Relaxed structures from a DFT study of Al on Ga's site at the intrinsic stacking fault on (111) in GaAs (F-43m)

They can include metastable forms, forms that only their symmetry keeps from distorting, and reference structures, such as a clean host or a free molecule. Many lattices were held, and may come from another functional. Learned potentials proposed many of the starting structures, and made any amorphous part.

A periodic cell with the fault and no guest (8 As and 8 Ga atoms), relaxed in r2SCAN:
16
Lattice="4.0106 0 0 2.0053 3.4733 0 0 0 26.2312" pbc="T T T"
As 0 0 2.438
Ga 4.011 2.316 3.256
As 4.011 2.316 5.713
Ga 2.005 1.158 6.531
As 2.005 1.158 8.986
Ga 0 0 9.81
As 0 0 12.278
Ga 2.005 1.158 13.104
As 2.005 1.158 15.571
Ga 0 0 16.392
As 0 0 18.847
Ga 4.011 2.316 19.664
As 4.011 2.316 22.121
Ga 2.005 1.158 22.939
As 2.005 1.158 25.395
Ga 0 0 26.213

A periodic cell with the fault and a point defect at one site (1 Al, 96 As and 95 Ga atoms), relaxed in r2SCAN:
192
Lattice="12.0318 -6.9465 0 0 13.8931 0 0 0 26.2312" pbc="T T T"
As 6.015 -3.473 2.438
As 10.026 -3.474 2.438
As 0 0 2.438
As 4.01 0 2.437
As 8.021 0 2.438
As 2.005 3.473 2.437
As 6.016 3.473 2.438
As 10.026 3.473 2.438
As 0 6.946 2.438
As 4.01 6.947 2.438
As 8.021 6.946 2.438
As 2.005 10.42 2.438
Ga 8.021 -4.631 3.256
Ga 2.005 -1.158 3.256
Ga 6.016 -1.158 3.256
Ga 10.027 -1.158 3.256
Ga 0 2.316 3.256
Ga 4.011 2.316 3.256
Ga 8.021 2.315 3.256
Ga 2.005 5.789 3.256
Ga 6.016 5.789 3.256
Ga 10.027 5.789 3.256
Ga 0 9.262 3.256
Ga 4.01 9.262 3.256
As 8.021 -4.631 5.712
As 2.005 -1.157 5.712
As 6.016 -1.158 5.712
As 10.026 -1.158 5.712
As 0 2.316 5.712
As 4.011 2.316 5.712
As 8.021 2.315 5.712
As 2.005 5.789 5.712
As 6.016 5.789 5.712
As 10.026 5.789 5.712
As -0.001 9.262 5.712
As 4.01 9.262 5.712
Ga 10.027 -5.789 6.53
Ga 4.011 -2.315 6.53
Ga 8.021 -2.316 6.53
Ga 2.005 1.158 6.53
Ga 6.016 1.158 6.53
Ga 10.027 1.158 6.53
Ga 0 4.631 6.53
Ga 4.011 4.631 6.53
Ga 8.021 4.631 6.53
Ga 2.005 8.104 6.53
Ga 6.016 8.105 6.53
Ga 0 11.578 6.53
As 10.025 -5.788 8.984
As 4.01 -2.316 8.985
As 8.02 -2.316 8.985
As 12.03 -2.316 8.985
As 2.005 1.158 8.985
As 6.016 1.158 8.985
As 10.026 1.158 8.985
As 4.01 4.631 8.985
As 8.021 4.631 8.985
As 2.005 8.104 8.985
As 6.015 8.104 8.985
As -0.001 11.577 8.985
Ga 6.015 -3.474 9.809
Ga 10.026 -3.473 9.81
Ga 4.012 -0.001 9.809
Ga 8.021 0 9.809
Ga 2.005 3.476 9.809
Ga 6.016 3.473 9.809
Ga 10.026 3.473 9.809
Ga 0 6.947 9.809
Ga 4.01 6.947 9.809
Ga 8.021 6.947 9.809
Ga 12.029 6.946 9.807
Ga 2.005 10.419 9.809
As 6.016 -3.474 12.276
As 10.026 -3.474 12.277
As 0 0 12.275
As 4.009 0.001 12.276
As 8.022 0 12.277
As 2.005 3.472 12.277
As 6.016 3.473 12.276
As 10.025 3.472 12.276
As -0.001 6.948 12.276
As 4.011 6.948 12.277
As 8.02 6.946 12.277
As 2.005 10.42 12.277
Ga 4.012 -2.317 13.102
Ga 8.02 -2.316 13.103
Al 2.004 1.157 13.098
Ga 6.017 1.156 13.102
Ga 10.026 1.157 13.104
Ga 0 4.633 13.102
Ga 4.01 4.633 13.102
Ga 8.02 4.631 13.103
Ga 12.029 4.63 13.102
Ga 2.004 8.104 13.103
Ga 6.015 8.105 13.104
Ga 10.025 8.102 13.102
As 10.027 -5.79 15.57
As 4.012 -2.314 15.57
As 8.022 -2.315 15.57
As 2.006 1.158 15.564
As 6.016 1.157 15.57
As 10.027 1.157 15.571
As 0.002 4.631 15.57
As 4.01 4.63 15.569
As 8.022 4.631 15.57
As 2.006 8.104 15.57
As 6.016 8.105 15.571
As 0 11.579 15.57
Ga 6.017 -3.473 16.391
Ga 10.028 -3.473 16.389
Ga 0.002 0.001 16.392
Ga 4.011 0.001 16.393
Ga 8.022 0 16.39
Ga 2.006 3.472 16.393
Ga 6.017 3.474 16.39
Ga 10.027 3.473 16.39
Ga 0.001 6.946 16.391
Ga 4.011 6.946 16.39
Ga 8.022 6.947 16.391
Ga 2.006 10.421 16.389
As 6.016 -3.472 18.846
As 10.027 -3.474 18.844
As -0.001 -0.001 18.846
As 4.011 0 18.847
As 8.022 0 18.845
As 2.006 3.473 18.847
As 6.016 3.473 18.845
As 10.028 3.473 18.845
As 0.001 6.946 18.846
As 4.011 6.947 18.845
As 8.022 6.947 18.846
As 2.006 10.42 18.844
Ga 8.022 -4.63 19.663
Ga 2.006 -1.158 19.663
Ga 6.017 -1.157 19.664
Ga 10.028 -1.158 19.663
Ga 0.001 2.315 19.663
Ga 4.012 2.316 19.664
Ga 8.022 2.316 19.663
Ga 2.007 5.789 19.664
Ga 6.017 5.789 19.663
Ga 10.026 5.788 19.664
Ga 0.001 9.262 19.663
Ga 4.011 9.262 19.663
As 8.022 -4.631 22.12
As 2.005 -1.158 22.12
As 6.016 -1.158 22.12
As 10.027 -1.159 22.119
As 0 2.315 22.12
As 4.011 2.315 22.12
As 8.022 2.315 22.12
As 2.006 5.789 22.12
As 6.016 5.789 22.12
As 10.026 5.788 22.12
As 0.001 9.262 22.12
As 4.011 9.262 22.12
Ga 10.027 -5.789 22.939
Ga 4.011 -2.315 22.938
Ga 8.022 -2.316 22.939
Ga 2.006 1.158 22.938
Ga 6.017 1.158 22.938
Ga 10.027 1.157 22.938
Ga 0.001 4.631 22.938
Ga 4.012 4.631 22.938
Ga 8.021 4.631 22.938
Ga 2.006 8.104 22.939
Ga 6.016 8.105 22.938
Ga 0 11.578 22.939
As 10.027 -5.789 25.395
As 4.01 -2.316 25.394
As 8.021 -2.316 25.395
As 2.005 1.157 25.394
As 6.016 1.157 25.395
As 10.027 1.157 25.394
As 0 4.631 25.394
As 4.011 4.631 25.394
As 8.021 4.631 25.394
As 2.005 8.104 25.395
As 6.016 8.104 25.394
As 0 11.577 25.395
Ga 6.016 -3.473 26.213
Ga 10.027 -3.474 26.213
Ga 0 0 26.213
Ga 4.011 0 26.212
Ga 8.022 0 26.213
Ga 2.006 3.473 26.212
Ga 6.016 3.473 26.213
Ga 10.027 3.473 26.213
Ga 0 6.946 26.213
Ga 4.011 6.947 26.213
Ga 8.021 6.946 26.213
Ga 2.005 10.42 26.213

A periodic cell with the fault and a point defect at one site (1 Al, 96 As and 95 Ga atoms), relaxed in r2SCAN:
192
Lattice="12.0318 -6.9465 0 0 13.8931 0 0 0 26.2312" pbc="T T T"
As 6.016 -3.474 2.438
As 10.026 -3.474 2.438
As 0 0 2.438
As 4.01 0 2.438
As 8.021 0 2.438
As 2.005 3.473 2.438
As 6.015 3.473 2.437
As 10.026 3.473 2.438
As -0.001 6.946 2.438
As 4.01 6.946 2.438
As 8.021 6.946 2.438
As 2.005 10.419 2.438
Ga 8.021 -4.631 3.256
Ga 2.005 -1.158 3.256
Ga 6.016 -1.158 3.256
Ga 10.026 -1.158 3.256
Ga 0 2.315 3.257
Ga 4.011 2.316 3.255
Ga 8.021 2.316 3.256
Ga 2.005 5.789 3.256
Ga 6.016 5.789 3.256
Ga 10.027 5.789 3.257
Ga 0 9.262 3.255
Ga 4.011 9.262 3.256
As 8.021 -4.631 5.712
As 2.006 -1.158 5.713
As 6.017 -1.158 5.712
As 10.027 -1.158 5.712
As 0.001 2.315 5.713
As 4.011 2.316 5.711
As 8.021 2.316 5.712
As 2.005 5.789 5.712
As 6.016 5.789 5.712
As 10.027 5.788 5.713
As 0 9.261 5.711
As 4.011 9.261 5.712
Ga 10.026 -5.788 6.53
Ga 4.012 -2.316 6.53
Ga 8.022 -2.316 6.53
Ga 2.008 1.158 6.53
Ga 6.016 1.158 6.53
Ga 10.027 1.158 6.53
Ga 0 4.631 6.531
Ga 4.011 4.631 6.53
Ga 8.021 4.631 6.53
Ga 2.006 8.104 6.53
Ga 6.017 8.104 6.53
Ga 0.001 11.575 6.53
As 10.031 -5.791 8.986
As 4.012 -2.316 8.985
As 8.022 -2.315 8.985
As 2.004 1.156 8.986
As 6.017 1.158 8.985
As 10.027 1.158 8.985
As 0.001 4.631 8.985
As 4.011 4.632 8.985
As 8.022 4.631 8.985
As 2.007 8.103 8.985
As 6.017 8.104 8.985
As 0.001 11.581 8.986
Ga 6.018 -3.473 9.809
Ga 10.026 -3.474 9.809
Al 0.002 0 9.812
Ga 4.013 0.001 9.809
Ga 8.022 0.001 9.81
Ga 2.008 3.473 9.809
Ga 6.017 3.474 9.808
Ga 10.029 3.472 9.809
Ga 0.001 6.947 9.809
Ga 4.012 6.946 9.81
Ga 8.022 6.948 9.809
Ga 2.006 10.418 9.808
As 6.018 -3.474 12.276
As 10.027 -3.474 12.277
As 0.002 0 12.275
As 4.011 0 12.277
As 8.022 0 12.277
As 2.006 3.472 12.277
As 6.017 3.474 12.276
As 10.028 3.473 12.277
As 0.001 6.947 12.276
As 4.012 6.947 12.277
As 8.023 6.947 12.277
As 2.006 10.419 12.276
Ga 10.028 -5.79 13.106
Ga 4.012 -2.316 13.102
Ga 8.022 -2.316 13.103
Ga 2.006 1.157 13.106
Ga 6.016 1.158 13.103
Ga 10.027 1.158 13.103
Ga 0.001 4.631 13.102
Ga 4.011 4.631 13.103
Ga 8.022 4.631 13.102
Ga 2.006 8.104 13.103
Ga 6.017 8.104 13.103
Ga 0.001 11.577 13.105
As 10.027 -5.788 15.572
As 4.012 -2.316 15.569
As 8.022 -2.315 15.57
As 2.007 1.158 15.572
As 6.017 1.158 15.57
As 10.028 1.158 15.57
As 0.001 4.631 15.57
As 4.012 4.631 15.57
As 8.022 4.631 15.57
As 2.006 8.104 15.57
As 6.017 8.105 15.57
As 0.001 11.577 15.571
Ga 6.017 -3.473 16.391
Ga 10.028 -3.473 16.391
Ga 0.001 0 16.391
Ga 4.012 0 16.39
Ga 8.023 0.001 16.39
Ga 2.006 3.474 16.391
Ga 6.017 3.474 16.391
Ga 10.028 3.474 16.391
Ga 0.001 6.947 16.391
Ga 4.012 6.947 16.39
Ga 8.022 6.947 16.391
Ga 2.007 10.42 16.391
As 6.016 -3.473 18.845
As 10.026 -3.473 18.846
As 0 0 18.846
As 4.011 0 18.845
As 8.022 0 18.845
As 2.005 3.473 18.846
As 6.016 3.473 18.845
As 10.027 3.473 18.846
As 0 6.946 18.846
As 4.011 6.946 18.845
As 8.021 6.946 18.845
As 2.006 10.42 18.845
Ga 8.021 -4.631 19.663
Ga 2.006 -1.158 19.664
Ga 6.016 -1.158 19.663
Ga 10.027 -1.158 19.664
Ga 0 2.315 19.664
Ga 4.011 2.315 19.663
Ga 8.021 2.315 19.664
Ga 2.006 5.789 19.664
Ga 6.016 5.789 19.664
Ga 10.027 5.789 19.664
Ga 0 9.262 19.664
Ga 4.011 9.262 19.664
As 8.021 -4.631 22.12
As 2.005 -1.158 22.12
As 6.015 -1.158 22.12
As 10.026 -1.158 22.12
As -0.001 2.315 22.12
As 4.01 2.315 22.12
As 8.021 2.315 22.12
As 2.005 5.788 22.12
As 6.015 5.789 22.12
As 10.026 5.789 22.12
As 0 9.262 22.12
As 4.01 9.262 22.12
Ga 10.026 -5.789 22.939
Ga 4.011 -2.316 22.938
Ga 8.021 -2.316 22.939
Ga 2.005 1.158 22.939
Ga 6.016 1.158 22.938
Ga 10.026 1.158 22.939
Ga 0 4.631 22.939
Ga 4.01 4.63 22.939
Ga 8.021 4.631 22.938
Ga 2.005 8.104 22.939
Ga 6.016 8.104 22.939
Ga 0 11.578 22.939
As 10.026 -5.789 25.395
As 4.01 -2.316 25.394
As 8.02 -2.316 25.395
As 2.004 1.157 25.395
As 6.015 1.157 25.394
As 10.026 1.157 25.395
As -0.001 4.631 25.395
As 4.01 4.631 25.395
As 8.02 4.631 25.394
As 2.004 8.104 25.395
As 6.015 8.104 25.395
As -0.001 11.577 25.395
Ga 6.015 -3.474 26.213
Ga 10.026 -3.473 26.213
Ga -0.001 0 26.214
Ga 4.01 0 26.213
Ga 8.021 0 26.213
Ga 2.005 3.473 26.213
Ga 6.015 3.473 26.213
Ga 10.026 3.473 26.213
Ga -0.001 6.947 26.213
Ga 4.01 6.946 26.213
Ga 8.021 6.946 26.213
Ga 2.005 10.42 26.213

A periodic cell with the fault and a point defect at one site (1 Al, 96 As and 95 Ga atoms), relaxed in r2SCAN:
192
Lattice="12.0318 -6.9465 0 0 13.8931 0 0 0 26.2312" pbc="T T T"
As 6.016 -3.473 2.438
As 10.027 -3.473 2.438
As 0 0 2.438
As 4.01 0 2.438
As 8.021 0 2.438
As 2.005 3.473 2.438
As 6.016 3.473 2.438
As 10.027 3.473 2.438
As 0 6.947 2.438
As 4.011 6.946 2.438
As 8.021 6.947 2.437
As 2.005 10.42 2.438
Ga 8.022 -4.631 3.256
Ga 2.006 -1.158 3.256
Ga 6.016 -1.158 3.256
Ga 10.027 -1.157 3.256
Ga 0 2.315 3.256
Ga 4.011 2.316 3.256
Ga 8.021 2.316 3.256
Ga 2.006 5.789 3.256
Ga 6.016 5.789 3.256
Ga 10.027 5.789 3.256
Ga 0 9.262 3.256
Ga 4.011 9.262 3.256
As 8.022 -4.631 5.712
As 2.006 -1.158 5.712
As 6.016 -1.158 5.712
As 10.027 -1.158 5.712
As 0 2.316 5.712
As 4.011 2.315 5.712
As 8.022 2.316 5.712
As 2.006 5.789 5.712
As 6.016 5.789 5.712
As 10.027 5.789 5.712
As 0 9.262 5.713
As 4.011 9.262 5.712
Ga 10.027 -5.789 6.53
Ga 4.011 -2.315 6.53
Ga 8.022 -2.315 6.53
Ga 2.006 1.158 6.53
Ga 6.017 1.158 6.53
Ga 10.027 1.158 6.53
Ga 0.001 4.631 6.53
Ga 4.011 4.631 6.53
Ga 8.021 4.631 6.53
Ga 2.006 8.104 6.53
Ga 6.016 8.105 6.53
Ga 0 11.578 6.531
As 10.026 -5.789 8.985
As 4.011 -2.316 8.985
As 8.021 -2.316 8.985
As 2.005 1.157 8.985
As 6.016 1.158 8.985
As 10.027 1.157 8.985
As 0 4.631 8.985
As 4.011 4.631 8.985
As 8.021 4.631 8.985
As 2.005 8.104 8.985
As 6.016 8.104 8.985
As 0 11.577 8.985
Ga 6.016 -3.473 9.809
Ga 10.027 -3.473 9.809
Ga 0 0 9.809
Ga 4.011 0 9.809
Ga 8.022 0 9.809
Ga 2.006 3.473 9.809
Ga 6.016 3.473 9.809
Ga 10.027 3.473 9.809
Ga 0 6.946 9.809
Ga 4.011 6.946 9.809
Ga 8.021 6.947 9.809
Ga 2.006 10.42 9.809
As 6.016 -3.473 12.276
As 10.026 -3.473 12.276
As 0 -0.001 12.277
As 4.011 -0.001 12.276
As 8.022 0 12.276
As 2.005 3.473 12.277
As 6.016 3.473 12.276
As 10.026 3.473 12.277
As 0 6.946 12.277
As 4.011 6.946 12.277
As 8.021 6.946 12.276
As 2.006 10.419 12.276
Ga 10.024 -5.789 13.103
Ga 4.011 -2.317 13.103
Ga 8.021 -2.316 13.103
Ga 2.006 1.157 13.103
Ga 6.016 1.157 13.103
Ga 10.027 1.157 13.103
Ga 0 4.631 13.103
Ga 4.011 4.63 13.103
Ga 8.02 4.63 13.103
Ga 2.005 8.103 13.103
Ga 6.016 8.104 13.103
Ga 0 11.575 13.103
As 10.028 -5.79 15.57
As 4.011 -2.316 15.57
As 8.021 -2.314 15.57
As 2.005 1.157 15.57
As 6.018 1.158 15.57
As 10.027 1.156 15.57
As 0.001 4.63 15.57
As 4.012 4.631 15.57
As 8.022 4.631 15.57
As 2.006 8.102 15.57
As 6.015 8.105 15.57
As 0.001 11.578 15.57
Ga 6.017 -3.473 16.391
Ga 10.025 -3.473 16.389
Al 0.002 0 16.385
Ga 4.014 0.001 16.39
Ga 8.022 0 16.391
Ga 2.008 3.473 16.39
Ga 6.017 3.474 16.391
Ga 10.028 3.471 16.39
Ga 0.001 6.946 16.392
Ga 4.012 6.946 16.391
Ga 8.02 6.948 16.389
Ga 2.006 10.417 16.39
As 6.016 -3.473 18.846
As 10.027 -3.474 18.845
As 0 -0.001 18.84
As 4.011 -0.001 18.845
As 8.022 0 18.846
As 2.005 3.472 18.845
As 6.016 3.473 18.846
As 10.028 3.473 18.845
As 0.001 6.946 18.846
As 4.011 6.946 18.846
As 8.022 6.947 18.845
As 2.006 10.42 18.845
Ga 8.022 -4.631 19.663
Ga 2.005 -1.157 19.664
Ga 6.017 -1.157 19.663
Ga 10.027 -1.159 19.664
Ga 0.001 2.313 19.665
Ga 4.011 2.315 19.663
Ga 8.022 2.316 19.664
Ga 2.006 5.788 19.664
Ga 6.017 5.789 19.663
Ga 10.028 5.789 19.665
Ga 0.001 9.262 19.664
Ga 4.011 9.262 19.664
As 8.022 -4.631 22.12
As 2.007 -1.159 22.12
As 6.016 -1.157 22.12
As 10.027 -1.158 22.12
As 0.001 2.316 22.12
As 4.011 2.315 22.12
As 8.022 2.316 22.12
As 2.006 5.788 22.12
As 6.016 5.789 22.12
As 10.027 5.788 22.12
As 0.001 9.262 22.12
As 4.011 9.262 22.12
Ga 10.027 -5.789 22.938
Ga 4.012 -2.316 22.939
Ga 8.022 -2.316 22.938
Ga 2.006 1.157 22.938
Ga 6.017 1.158 22.938
Ga 10.027 1.157 22.939
Ga 0.001 4.631 22.939
Ga 4.012 4.631 22.938
Ga 8.022 4.631 22.939
Ga 2.006 8.104 22.939
Ga 6.017 8.105 22.938
Ga 0.001 11.577 22.938
As 10.027 -5.789 25.394
As 4.011 -2.316 25.395
As 8.021 -2.316 25.395
As 2.006 1.157 25.394
As 6.016 1.158 25.395
As 10.027 1.157 25.395
As 0 4.631 25.395
As 4.011 4.631 25.395
As 8.022 4.631 25.395
As 2.005 8.104 25.395
As 6.016 8.104 25.394
As 0.001 11.577 25.394
Ga 6.016 -3.473 26.213
Ga 10.027 -3.473 26.213
Ga 0.001 0 26.213
Ga 4.011 0 26.213
Ga 8.022 0 26.213
Ga 2.006 3.473 26.213
Ga 6.017 3.473 26.213
Ga 10.027 3.473 26.213
Ga 0 6.946 26.214
Ga 4.011 6.946 26.213
Ga 8.022 6.947 26.213
Ga 2.006 10.419 26.213

A periodic cell with the fault and a point defect at one site (1 Al, 96 As and 95 Ga atoms), relaxed in r2SCAN:
192
Lattice="12.0318 -6.9465 0 0 13.8931 0 0 0 26.2312" pbc="T T T"
As 10.028 -3.477 2.438
As 4.013 -0.005 2.438
As 8.023 -0.004 2.437
As 2.007 3.47 2.439
As 6.018 3.469 2.438
As 10.029 3.469 2.437
As 0.002 6.942 2.438
As 4.012 6.942 2.437
As 8.023 6.943 2.437
As 2.007 10.415 2.437
As 6.017 10.416 2.437
As 0 13.888 2.438
Ga 6.018 -1.161 3.256
Ga 10.028 -1.161 3.256
Ga 0.001 2.311 3.256
Ga 4.013 2.312 3.255
Ga 8.023 2.312 3.256
Ga 2.007 5.785 3.256
Ga 6.018 5.785 3.256
Ga 10.028 5.785 3.256
Ga 0.002 9.258 3.256
Ga 4.013 9.258 3.256
Ga 8.023 9.259 3.256
Ga 2.007 12.731 3.255
As 6.017 -1.161 5.712
As 10.027 -1.161 5.712
As 0 2.313 5.712
As 4.011 2.312 5.712
As 8.022 2.313 5.712
As 2.006 5.786 5.712
As 6.017 5.786 5.712
As 10.027 5.786 5.712
As 0.001 9.259 5.712
As 4.011 9.259 5.712
As 8.022 9.259 5.712
As 2.006 12.732 5.711
Ga 8.022 -2.318 6.531
Ga 2.006 1.155 6.53
Ga 6.017 1.155 6.53
Ga 10.028 1.155 6.53
Ga 0.001 4.628 6.53
Ga 4.012 4.628 6.53
Ga 8.022 4.628 6.53
Ga 2.006 8.101 6.53
Ga 6.017 8.102 6.53
Ga 10.027 8.102 6.53
Ga 0.001 11.575 6.53
Ga 4.011 11.575 6.53
As 10.026 -5.789 8.985
As 4.01 -2.316 8.985
As 8.021 -2.316 8.985
As 2.004 1.157 8.985
As 6.015 1.157 8.985
As 10.026 1.157 8.985
As -0.001 4.63 8.985
As 4.01 4.63 8.985
As 8.021 4.63 8.985
As 2.005 8.103 8.985
As 6.015 8.104 8.985
As -0.001 11.577 8.985
Ga 6.015 -3.474 9.809
Ga 10.026 -3.474 9.81
Ga 0 -0.001 9.808
Ga 4.01 0 9.809
Ga 8.021 0 9.809
Ga 2.005 3.473 9.809
Ga 6.015 3.473 9.808
Ga 10.026 3.473 9.809
Ga 0 6.946 9.809
Ga 4.01 6.946 9.809
Ga 8.021 6.946 9.809
Ga 2.005 10.419 9.809
As 12.03 -6.945 12.276
As 6.014 -3.471 12.276
As 10.025 -3.471 12.277
As 4.009 0.002 12.276
As 8.02 0.002 12.277
As 12.03 0.002 12.277
As 2.004 3.475 12.277
As 6.014 3.475 12.276
As 10.025 3.475 12.277
As 4.009 6.948 12.277
As 8.02 6.949 12.277
As 2.004 10.422 12.277
Ga 10.025 -5.787 13.103
Ga 4.009 -2.314 13.103
Ga 8.019 -2.314 13.103
Ga 12.03 -2.314 13.103
Ga 2.003 1.159 13.103
Ga 6.014 1.16 13.103
Ga 10.025 1.159 13.103
Ga 4.009 4.633 13.103
Ga 8.019 4.633 13.102
Ga 12.03 4.633 13.103
Ga 2.003 8.106 13.103
Ga 6.014 8.106 13.103
As 10.026 -5.785 15.57
As 4.01 -2.311 15.57
As 8.02 -2.311 15.57
As 2.005 1.162 15.57
As 6.015 1.162 15.57
As 10.026 1.162 15.57
As -0.001 4.635 15.571
As 4.01 4.635 15.57
As 8.021 4.635 15.57
As 2.004 8.108 15.57
As 6.015 8.109 15.57
As -0.001 11.582 15.57
Ga 6.015 -3.469 16.391
Ga 10.026 -3.469 16.39
Ga 0 0.004 16.391
Ga 4.011 0.004 16.391
Ga 8.021 0.005 16.39
Ga 2.005 3.477 16.391
Ga 6.016 3.478 16.39
Ga 10.026 3.478 16.39
Ga -0.001 6.951 16.391
Ga 4.01 6.95 16.39
Ga 8.021 6.951 16.39
Ga 2.005 10.424 16.389
As 6.016 -3.47 18.846
As 10.026 -3.47 18.845
As 0.001 0.002 18.846
As 4.011 0.003 18.845
As 8.021 0.004 18.845
As 2.006 3.476 18.846
As 6.017 3.476 18.845
As 10.027 3.477 18.845
As 0 6.95 18.846
As 4.01 6.95 18.845
As 8.021 6.95 18.845
As 2.006 10.423 18.844
Ga 8.021 -4.628 19.663
Ga 12.03 -4.627 19.662
Ga 2.006 -1.157 19.664
Ga 6.017 -1.154 19.664
Ga 10.027 -1.154 19.664
Ga 4.013 2.319 19.663
Ga 8.022 2.319 19.663
Ga 2.005 5.792 19.663
Ga 6.016 5.792 19.663
Ga 10.026 5.792 19.663
Ga 0.001 9.266 19.663
Ga 4.011 9.265 19.663
As 8.022 -4.63 22.12
As 2.006 -1.155 22.121
As 6.017 -1.157 22.12
As 10.028 -1.157 22.12
As 0.003 2.315 22.12
As 4.01 2.315 22.121
As 8.024 2.316 22.12
As 2.006 5.788 22.12
As 6.018 5.79 22.119
As 10.027 5.79 22.119
As 0.001 9.262 22.119
As 4.012 9.262 22.119
Ga 10.027 -5.787 22.938
Ga 4.012 -2.317 22.937
Ga 8.023 -2.315 22.939
Al 2.008 1.159 22.937
Ga 6.019 1.16 22.937
Ga 10.028 1.158 22.939
Ga 0 4.632 22.938
Ga 4.014 4.632 22.938
Ga 8.023 4.632 22.938
Ga 2.007 8.104 22.938
Ga 6.017 8.105 22.939
Ga 0.002 11.577 22.937
As 10.029 -5.791 25.394
As 4.012 -2.317 25.394
As 8.023 -2.317 25.395
As 2.007 1.155 25.39
As 6.017 1.156 25.394
As 10.029 1.155 25.395
As 0.002 4.628 25.394
As 4.012 4.628 25.394
As 8.023 4.629 25.394
As 2.007 8.101 25.394
As 6.018 8.102 25.395
As 0.002 11.575 25.394
Ga 6.018 -3.475 26.213
Ga 10.028 -3.476 26.213
Ga 0.003 -0.002 26.215
Ga 4.012 -0.002 26.214
Ga 8.023 -0.002 26.212
Ga 2.007 3.47 26.215
Ga 6.018 3.471 26.213
Ga 10.029 3.471 26.212
Ga 0.002 6.943 26.213
Ga 4.013 6.944 26.212
Ga 8.024 6.945 26.213
Ga 2.008 10.417 26.212
